Relaxed surfaces of LaAlF6 (R-3m)

Miller indices refer to the conventional cell with roughly a = 6.9 Å, c = 6.5 Å. A slab's termination, or an adsorbate's site, needn't be the most stable one. Unless it was free, the lattice is the bulk crystal's, which may come from another functional.

A (11-20) slab (3 Al, 18 F and 3 La atoms), relaxed in r2SCAN:
24
Lattice="4.5716 0 0 -1.3317 5.8255 0 0 0 25.0155" pbc="T T F"
F 2.817 2 7.817
F 0.423 3.826 7.817
F 0.246 1.32 8.927
Al -0.666 2.913 8.907
F 2.994 4.505 8.927
La 2.286 0 9.14
F 2.819 2.269 10.248
F 0.421 3.556 10.248
F 1.147 0.633 11.286
F 2.092 5.193 11.286
Al 0 0 12.508
F 3.851 1.639 12.508
La 1.62 2.913 12.508
F -0.612 4.186 12.508
F 1.147 0.633 13.73
F 2.092 5.193 13.73
F 2.819 2.269 14.767
F 0.421 3.556 14.767
La 2.286 0 15.876
F 0.246 1.32 16.089
Al -0.666 2.913 16.109
F 2.994 4.505 16.089
F 2.817 2 17.198
F 0.423 3.826 17.198

A (10-10) slab (6 Al, 36 F and 6 La atoms), relaxed in r2SCAN with the first 22 atoms held:
48
Lattice="6.6658 0 0 0 6.92 0 0 0 28.4636" pbc="T T F"
F 3.323 3.46 11.815
F 5.545 1.228 11.944
F 5.545 5.692 11.944
F 1.12 2.232 12.524
F 1.12 4.688 12.524
F 3.342 0 12.653
Al 2.222 3.46 13.233
La 5.555 3.46 13.233
F 1.101 0 13.813
F 3.323 2.232 13.942
F 3.323 4.688 13.942
F 5.564 1.228 14.522
F 5.564 5.692 14.522
F 1.12 3.46 14.651
Al 0 0 15.231
La 3.333 0 15.231
F 5.545 3.46 15.811
F 1.101 1.228 15.939
F 1.101 5.692 15.939
F 3.342 2.232 16.519
F 3.342 4.688 16.519
F 5.564 0 16.648
F 1.333 3.46 7.932
F 5.397 2.294 8.532
F 5.397 4.626 8.532
Al 6.648 3.46 9.145
La 3.418 3.46 9.369
F 5.75 0 9.913
F 1.035 2.143 9.913
F 1.035 4.777 9.913
F 3.395 1.212 10.398
F 3.395 5.708 10.398
F 5.627 3.46 10.701
Al 4.485 0 11.177
La 1.036 0 11.274
La 1.186 3.46 17.189
Al 4.403 3.46 17.286
F 3.261 0 17.763
F 5.493 2.248 18.065
F 5.493 4.672 18.065
F 1.187 1.317 18.551
F 3.138 3.46 18.551
F 1.187 5.603 18.551
La 5.469 0 19.095
Al 2.24 0 19.319
F 3.49 1.166 19.932
F 3.49 5.754 19.932
F 0.889 0 20.532
